Relaxed surfaces of Mg2Zr (C2/m)

Miller indices refer to the conventional cell with roughly a = 11.0 Å, b = 3.2 Å, c = 7.9 Å, beta = 107.5°. A slab's termination, or an adsorbate's site, needn't be the most stable one. Unless it was free, the lattice is the bulk crystal's, which may come from another functional.

A (001) slab (8 Mg and 4 Zr atoms), relaxed in r2SCAN:
12
Lattice="3.2668 0 0 -1.6334 5.4086 0 0 0 28.4467" pbc="T T F"
Mg 1.633 3.028 7.589
Mg 0 0.572 8.273
Zr 0 3.922 10.044
Zr 1.633 1.503 10.794
Mg 1.633 4.826 12.584
Mg 0 2.415 13.361
Mg 1.633 0.392 15.086
Mg 1.633 3.389 15.863
Zr 0 1.304 17.653
Zr 0 4.294 18.403
Mg 1.633 2.234 20.174
Mg 1.633 5.188 20.857
